RbZn4P3 (R-3m)

The starting structure is a guess, made by putting other elements into another crystal's structure, and relaxing or resizing it with learned potentials.

How was it computed?
We optimised the atoms and lattice with plane-wave r2SCAN in VASP, keeping the symmetry. We then ran the hybrid HSE06 (VASP) on the result. For comparison we relaxed it with PBEsol (VASP).

Computing times, on virtual CPUs of a shared Intel Xeon server
Method | k-points | One run
r2SCAN (VASP) | 11×11×11 | 4.9 min on 12 CPUs
PBEsol (VASP) | 11×11×11 | 3.8 min on 2 CPUs
mBEEF (VASP) | 11×11×11 | 6.6 min on 8 CPUs
B3PW91 (VASP) | 4×4×4 | 5.1 min on 16 CPUs
HSE06 (VASP) | 10×10×10 | 2.5 h on 16 CPUs
One run is the wall time to compute the 8-atom cell from scratch, at fixed geometry with those k-points, plus any analysis of its bands, orbitals and charges, which differs between methods. HSE06 (VASP) takes its exact exchange from every second k-point along each axis. Semilocal runs correct the energies, forces and stresses of B3PW91 (VASP) for a coarse k-mesh, and a single run's time leaves them out.

The formation energy's elemental references include orthorhombic P.

Where are the atoms?
The crystal is trigonal (R-3m). Its primitive cell in fractional coordinates:
a, b, c = 4.022, 4.022, 11.984 Å; α, β, γ = 99.66°, 99.66°, 60°
P 0.5 0.5 0.5
P 0.2621 0.2621 0.7862
P 0.7379 0.7379 0.2138
Zn 0.1955 0.1955 0.5865
Zn 0.8045 0.8045 0.4135
Zn 0.4159 0.4159 0.2476
Zn 0.5841 0.5841 0.7524
Rb 0 0 0

What does the calculation predict?
Band gap (eV): r2SCAN gives 0.70, HSE06 gives 1.18, PBEsol gives 0.26
Formation energy (eV/atom): r2SCAN gives −0.390, PBEsol gives −0.279
Volume per atom (Å³): r2SCAN gives 20.58, PBEsol gives 20.07
Harmonic-mean electron mass (m_e): r2SCAN gives 0.303
Harmonic-mean hole mass (m_e): r2SCAN gives 0.25

In r2SCAN the gap is indirect; the valence edge is mainly P p and Zn d. The hybrid B3PW91 in the program VASP disagrees on the band gap, giving 1.58 eV.

What is known of its stability?
At 0 K, the machine-learned potential MACE-MPA-0 finds it unstable, with imaginary vibration in a supercell of 32 atoms (down to 41i cm⁻¹).